Relaxed point defects in CaSnO3 (Cmcm)

Each is one defect in a periodic cell, named by the atoms that it adds and removes. Nearby atoms may have rearranged, and its site needn't be the most stable one. Unless it was free, the lattice is the bulk crystal's, which may come from another functional.

Y in place of one Ca atom (Ca31O96Sn32Y, charge +1), loosely relaxed in r2SCAN:
160
Lattice="0 10.3501 7.5342 0 10.3501 -7.5342 -12.4961 0 7.5342" pbc="T T T"
O 0 9.545 -5.65
O 0 6.527 -4.182
O -1.526 11.72 -4.22
Sn -6.248 10.348 -3.765
Sn -3.13 10.355 -3.767
Sn 0 10.321 -3.749
O 0 14.131 -3.41
O -4.683 9.002 -3.349
O -1.57 9.007 -3.348
O -1.556 5.97 -1.879
Ca -3.125 7.693 -1.885
Ca 0 7.683 -1.874
O -6.248 11.156 -1.883
O -3.112 11.161 -1.891
O 0 11.155 -1.886
Ca -4.688 12.87 -1.88
Ca -1.562 12.87 -1.868
O -1.556 16.32 -1.887
Ca 0 18.033 -1.893
O -3.126 3.818 -0.412
O 0 3.781 -0.356
O -7.813 9.002 -0.417
O -4.682 8.999 -0.422
O -1.56 8.993 -0.422
O -6.243 14.175 -0.42
O -3.121 14.176 -0.422
O 0 14.178 -0.436
Sn -4.695 5.175 -0.001
Sn -1.573 5.165 -0.003
Sn -6.248 10.348 -0.002
Sn -3.122 10.347 -0.002
Sn 0 10.345 0
Sn -9.366 10.355 0
Sn -4.682 15.528 0.001
Sn -1.562 15.524 0.003
Sn 0 20.671 -0.018
O -6.251 6.527 0.42
O -3.117 6.509 0.434
O 0 6.49 0.433
O -7.811 11.704 0.422
O -4.683 11.698 0.417
O -1.561 11.696 0.417
O -3.119 16.878 0.418
O 0 16.877 0.416
O -1.525 1.37 0.454
O -10.97 11.72 0.454
Ca -3.188 2.649 1.885
Y 0 2.626 1.884
Ca -6.27 2.659 1.884
O -1.529 4.294 1.884
O -7.82 4.372 1.884
O -4.695 4.373 1.884
Ca -10.932 7.825 1.884
Ca -7.811 7.836 1.884
Ca -4.688 7.832 1.884
Ca -1.564 7.833 1.884
O -6.248 9.548 1.884
O -3.122 9.543 1.884
O 0 9.539 1.884
O -9.383 9.559 1.884
Ca -9.308 12.999 1.885
Ca -6.226 13.009 1.884
Ca -3.118 13.003 1.884
Ca 0 12.997 1.884
O -7.801 14.724 1.884
O -4.676 14.722 1.884
O -1.554 14.714 1.884
Ca -4.685 18.186 1.884
Ca -1.564 18.175 1.884
O -3.113 19.91 1.884
O -4.685 1.354 3.346
O -9.377 6.528 3.35
O -6.251 6.528 3.348
O -3.116 6.509 3.334
O 0 6.49 3.335
O -10.971 11.72 3.314
O -7.811 11.704 3.346
O -9.379 16.859 3.334
O -6.245 16.878 3.348
O -3.119 16.878 3.35
O -4.683 11.697 3.352
O -1.56 11.696 3.351
Sn -10.934 5.174 3.765
Sn -7.814 5.178 3.767
Sn -4.696 5.174 3.77
Sn -1.572 5.166 3.77
Sn -6.248 10.347 3.77
Sn -3.122 10.347 3.77
Sn 0 10.345 3.768
Sn -9.366 10.355 3.768
Sn -10.924 15.515 3.771
Sn -7.801 15.525 3.769
Sn -4.683 15.527 3.767
Sn -1.562 15.525 3.764
O -9.375 3.825 4.189
O -6.253 3.824 4.188
O -3.126 3.818 4.179
O -10.926 9.007 4.186
O -7.813 9.002 4.185
O -4.682 8.999 4.19
O -1.56 8.993 4.19
O -9.37 14.168 4.179
O -6.243 14.174 4.188
O -3.121 14.175 4.189
O 0 14.178 4.204
O -7.814 19.349 4.19
Ca -10.934 2.52 5.636
Ca -7.809 2.52 5.647
O -4.682 5.981 5.649
Ca -9.372 7.693 5.649
O -9.384 11.161 5.643
Ca -4.688 12.87 5.648
Ca -1.562 12.87 5.636
O -10.94 16.32 5.647
O -7.814 16.331 5.649
O -9.384 0.811 5.659
O -10.94 5.97 5.655
O -7.814 5.981 5.653
Ca -6.248 7.694 5.651
Ca -3.125 7.693 5.653
O -6.248 11.156 5.651
O -3.112 11.161 5.659
O 0 11.155 5.653
Ca -10.934 12.87 5.666
Ca -7.809 12.87 5.654
O -4.682 16.331 5.653
Ca -9.371 18.043 5.653
Ca -6.248 18.044 5.651
O -9.37 3.818 7.123
O -10.936 8.993 7.112
O -7.814 8.999 7.112
O -4.683 9.002 7.117
O -1.57 9.007 7.116
O -9.375 14.175 7.113
O -6.253 14.174 7.115
O -10.926 19.357 7.116
Sn -10.923 5.166 7.532
Sn -7.801 5.174 7.533
Sn -9.374 10.347 7.533
Sn -6.248 10.347 7.532
Sn -3.13 10.355 7.535
Sn -10.934 15.525 7.538
Sn -7.814 15.527 7.535
O -9.379 6.509 7.968
O -6.246 6.528 7.954
O -10.936 11.696 7.951
O -7.813 11.697 7.951
O -4.685 11.704 7.957
O -9.377 16.878 7.953
O -10.967 4.294 9.418
Ca -10.932 7.833 9.418
Ca -7.808 7.832 9.418
O -9.374 9.543 9.418
O -6.248 9.548 9.418
Ca -9.378 13.003 9.418
O -10.942 14.714 9.418
O -10.936 11.696 10.885
O -7.813 11.698 10.886
Sn -9.374 10.347 11.304
O -10.936 8.993 11.724

Y in place of one Sn atom (Ca16O48Sn15Y, charge -1), loosely relaxed in r2SCAN:
80
Lattice="6.2481 0 -7.5342 -6.2481 0 -7.5342 0 10.3501 0" pbc="T T T"
O 0.001 6.521 -14.652
Ca 0.001 2.655 -13.177
O -1.56 4.372 -13.185
O 0.001 9.448 -13.079
O -1.549 1.341 -11.716
O 1.552 1.339 -11.716
O 0.001 6.517 -11.721
Sn -1.562 5.178 -11.301
Sn 1.563 5.178 -11.301
Sn 0 10.32 -11.279
O -3.119 3.832 -10.878
O 0.001 3.824 -10.882
O 3.12 3.832 -10.878
O -1.588 8.991 -10.834
O 1.59 8.993 -10.834
O -3.117 0.813 -9.427
O 0.002 0.806 -9.419
O 3.12 0.813 -9.428
Ca -4.673 2.522 -9.409
Ca -1.56 2.51 -9.423
Ca 1.563 2.511 -9.421
Ca 4.678 2.522 -9.415
O -1.554 5.982 -9.418
O 1.555 5.982 -9.418
Ca -3.119 7.701 -9.405
Ca 0 7.695 -9.409
Ca 3.12 7.701 -9.405
O -3.111 3.842 -7.969
O 0.001 3.83 -7.96
O 3.112 3.842 -7.97
O -4.561 8.915 -7.977
O 4.564 8.914 -7.98
O -1.539 8.996 -7.943
O 1.542 8.998 -7.943
Sn -3.116 0 -7.536
Sn -0.001 0.001 -7.535
Sn 3.123 0 -7.536
Sn -4.678 5.177 -7.534
Sn -1.561 5.176 -7.535
Sn 1.563 5.176 -7.535
Sn 4.68 5.175 -7.536
O -4.559 1.437 -7.095
O -1.539 1.356 -7.13
O 1.542 1.353 -7.131
O 4.562 1.437 -7.093
O -3.11 6.51 -7.101
O 0.001 6.522 -7.111
O 3.112 6.51 -7.101
Ca 3.119 2.649 -5.669
Ca -3.118 2.65 -5.668
Ca 0.001 2.656 -5.662
O -4.687 4.372 -5.65
O -1.553 4.369 -5.652
O 1.555 4.369 -5.652
Ca -4.674 7.83 -5.658
Ca 4.677 7.828 -5.658
O 0.002 9.545 -5.653
Ca -1.56 7.841 -5.649
Ca 1.562 7.84 -5.648
O -3.117 9.538 -5.645
O 3.12 9.537 -5.645
O -1.587 1.36 -4.237
O 1.59 1.358 -4.24
O -3.118 6.521 -4.192
O 0.001 6.527 -4.191
O 3.12 6.52 -4.192
Sn -3.121 0.001 -3.77
Sn 0.001 0.031 -3.793
Sn 3.126 0.001 -3.769
Sn -1.561 5.174 -3.77
Sn 1.562 5.174 -3.77
O -1.549 9.011 -3.357
O 1.552 9.012 -3.356
O 0 3.833 -3.349
O 0.002 0.902 -1.992
O -1.559 5.979 -1.886
O 1.561 5.979 -1.886
Ca 0.001 7.699 -1.888
O 0.001 3.831 -0.419
Y 0 0.003 0
